Relaxed surfaces of BrC12As4N12F31 (P1)

Miller indices refer to the conventional cell with roughly a = 8.2 Å, b = 8.2 Å, c = 14.1 Å, alpha = 70.6°, beta = 109.4°, gamma = 103.6°. A slab's termination, or an adsorbate's site, needn't be the most stable one. Unless it was free, the lattice is the bulk crystal's, which may come from another functional.

A (001) slab (4 As, 1 Br, 12 C, 31 F and 12 N atoms), relaxed in r2SCAN+rVV10 with the first 20 atoms held:
60
Lattice="7.9405 0 0 -1.771 7.8268 0 0 0 24.5633" pbc="T T F"
As 7.178 1.123 10.05
C 5.741 5.033 10.85
C -0.098 5.623 10.762
F 4.188 0.734 10.879
F 0.685 1.371 10.906
F 6.302 2.303 10.955
F 4.864 7.703 11.106
F 0.971 6.045 11.374
F 4.676 4.791 11.536
N -1.149 5.408 11.526
F 2.324 0.359 12.997
N 2.408 2.574 13.059
F 2.48 4.778 13.271
F 5.066 1.208 13.529
F 7.518 1.34 13.646
C 2.309 1.44 13.693
F 4.632 6.794 13.658
F 6.168 3.437 13.784
C 2.36 3.625 13.852
As 6.207 1.944 14.592
N 4.255 0.454 6.949
F 2.053 0.194 7.032
F 6.443 0.796 7.005
Br -0.95 4.909 7.021
F 4.173 5.741 7.493
C 3.163 0.369 7.684
C 5.332 0.67 7.651
F 4.586 3.311 7.65
F 2.28 4.178 7.889
As 3.782 4.495 8.622
F -0.412 2.328 8.868
C -1.104 5.098 8.857
N 3.058 0.447 8.995
N 5.394 0.788 8.99
F 6.091 7.74 9.023
N 5.659 4.882 9.508
N 0.002 5.461 9.46
C 4.197 0.654 9.595
F 3.155 5.711 9.672
F 3.558 3.293 9.834
F -0.687 6.744 14.802
C 4.538 6.749 14.941
F 1.754 6.861 14.938
N 2.197 1.294 15.03
N 2.201 3.65 15.161
N 4.514 5.573 15.502
N 6.232 0.105 15.585
F 4.902 2.36 15.645
C 2.138 2.464 15.696
F 7.344 2.486 15.771
As 0.447 7.262 15.994
C 4.385 5.618 16.814
F 0.47 5.757 16.783
F 0.908 0.031 16.95
C 4.362 7.808 16.924
F 2.02 2.4 16.977
F 3.355 0.147 17.077
F 4.325 4.473 17.422
F 6.088 1.074 17.605
N 4.313 6.686 17.585
